Relaxed structures from a DFT study of N on O's site next to interstitial H in ZrO2 (P21/c); on the O site with 3 Zr at a mean 2.09 Å

They can include metastable forms, forms that only their symmetry keeps from distorting, and reference structures, such as a clean host or a free molecule. Many lattices were held, and may come from another functional. Learned potentials proposed many of the starting structures, and made any amorphous part.

A supercell with the defect (1 H, 1 N, 95 O and 48 Zr atoms, charge -1, net moment 1 μB), relaxed in HSE06:
145
Lattice="-4.2917 -10.4497 -5.2508 4.2917 -10.4497 5.2508 -11.1685 5.2249 5.2802" pbc="T T T"
Zr -3.379 -10.229 -3.726
O -4.951 -9.11 -2.746
O -4.497 -11.796 -2.495
O -4.466 -6.58 -2.512
O -2.593 -4.375 -1.856
O -2.614 -14.776 -1.831
O -7.773 -9.565 -1.824
O -2.619 -9.566 -1.828
Zr -6.057 -10.671 -1.526
Zr -6.013 -5.428 -1.504
Zr -3.814 -13.285 -1.095
Zr -8.951 -8.053 -1.087
Zr -3.814 -8.062 -1.096
O -2.097 -17.39 -0.795
O -7.247 -12.174 -0.8
O -2.099 -12.167 -0.792
O -7.243 -6.957 -0.781
O -2.087 -6.97 -0.797
O -12.399 -6.943 -0.774
O -0.224 -19.619 -0.121
O -5.379 -14.404 -0.115
O -0.217 -14.405 -0.128
O -10.53 -9.177 -0.105
O -5.383 -9.196 -0.12
O -0.224 -9.192 -0.117
O -10.545 -3.958 -0.11
O -0.219 -3.973 -0.119
O -5.571 -3.957 -0.008
O -4.925 -11.724 0.131
O -10.071 -6.49 0.143
O -4.911 -6.536 0.139
O -3.049 -13.958 0.796
O -8.206 -8.73 0.815
O -3.048 -8.741 0.8
O -13.352 -3.507 0.819
O -8.257 -3.463 0.843
O -3.106 -3.508 0.84
Zr -1.335 -18.057 1.109
Zr -6.485 -12.843 1.11
Zr -1.332 -12.837 1.109
Zr -11.638 -7.613 1.122
Zr -6.496 -7.609 1.111
Zr -1.337 -7.62 1.107
Zr -11.63 -2.397 1.117
Zr -6.488 -2.389 1.127
Zr -1.359 -2.404 1.101
Zr -4.229 -15.452 1.546
Zr 0.926 -15.453 1.53
Zr -9.398 -10.23 1.542
Zr -4.249 -10.232 1.532
Zr 0.913 -10.243 1.532
Zr -9.396 -4.997 1.547
Zr -4.271 -5.018 1.534
Zr 0.909 -5.004 1.523
Zr -4.254 0.226 1.524
O -2.527 -16.573 1.841
O -2.556 -11.352 1.837
O -7.681 -11.341 1.838
O -7.686 -6.103 1.846
O -2.533 -6.127 1.838
O -2.525 -0.879 1.79
O -12.83 -6.118 1.858
O -7.695 -0.871 1.86
O -5.816 -14.333 2.512
O -0.689 -14.347 2.487
O -10.962 -9.104 2.523
O -5.814 -9.109 2.513
O -0.655 -9.105 2.51
O -10.967 -3.882 2.531
O -0.656 -3.895 2.508
O -5.811 1.348 2.514
O -5.824 -3.88 2.567
O -0.236 -11.797 2.73
O -5.353 -17.018 2.763
O -10.506 -11.783 2.771
O -5.358 -11.795 2.761
O -10.505 -6.57 2.772
O -5.365 -6.573 2.764
O -0.197 -6.568 2.755
O -10.498 -1.348 2.769
O -5.353 -1.34 2.765
O -8.632 -14.782 3.443
O -3.482 -14.765 3.431
O -8.637 -9.565 3.442
O -3.483 -9.551 3.428
O 1.671 -9.566 3.436
O -3.487 -4.344 3.444
O -8.637 0.903 3.449
O -8.644 -4.341 3.463
Zr -6.916 -15.893 3.742
Zr -6.917 -10.669 3.74
Zr -1.768 -10.677 3.728
Zr -6.92 -5.436 3.749
Zr -1.771 -5.445 3.731
Zr -12.08 -0.236 3.743
Zr -6.925 -0.215 3.741
H 2.711 -13.037 3.771
Zr -12.071 -10.667 3.756
Zr -12.074 -5.449 3.755
Zr 0.367 -13.366 4.197
Zr -9.823 -13.275 4.177
Zr -4.667 -13.286 4.169
Zr -9.824 -8.058 4.172
Zr -4.673 -8.06 4.161
Zr 0.478 -8.057 4.156
Zr -9.832 -2.833 4.184
Zr -4.677 -2.839 4.167
Zr -9.828 2.4 4.185
N 2.257 -12.307 4.333
O -8.108 -12.175 4.464
O -2.968 -12.158 4.475
O -8.101 -6.96 4.457
O -2.96 -6.947 4.466
O -8.114 -1.72 4.476
O -6.24 -9.173 5.142
O -1.092 -9.172 5.133
O -6.247 -3.953 5.165
O -10.933 -11.717 5.397
O -5.792 -11.704 5.388
O -0.639 -11.698 5.38
O -10.927 -6.499 5.396
O -5.776 -6.485 5.388
O -0.631 -6.491 5.383
O -10.935 -1.28 5.41
O -5.786 -1.267 5.392
O -10.907 3.966 5.417
O -9.059 -8.715 6.072
O -3.913 -8.723 6.063
O 1.236 -8.721 6.053
O -9.077 -3.485 6.089
O -3.91 -3.501 6.062
O -9.06 1.721 6.074
Zr -7.343 -7.601 6.359
Zr -2.197 -7.612 6.362
Zr -7.355 -2.386 6.374
Zr -5.107 -10.222 6.801
Zr -5.104 -4.999 6.798
O -8.527 -11.351 7.081
O -8.498 -6.06 7.05
O -3.389 -6.113 7.094
O -8.541 -0.885 7.107
O -6.671 -9.088 7.777
O -6.655 -3.857 7.778
O -6.198 -6.554 8.022
Zr -7.761 -5.418 9.001
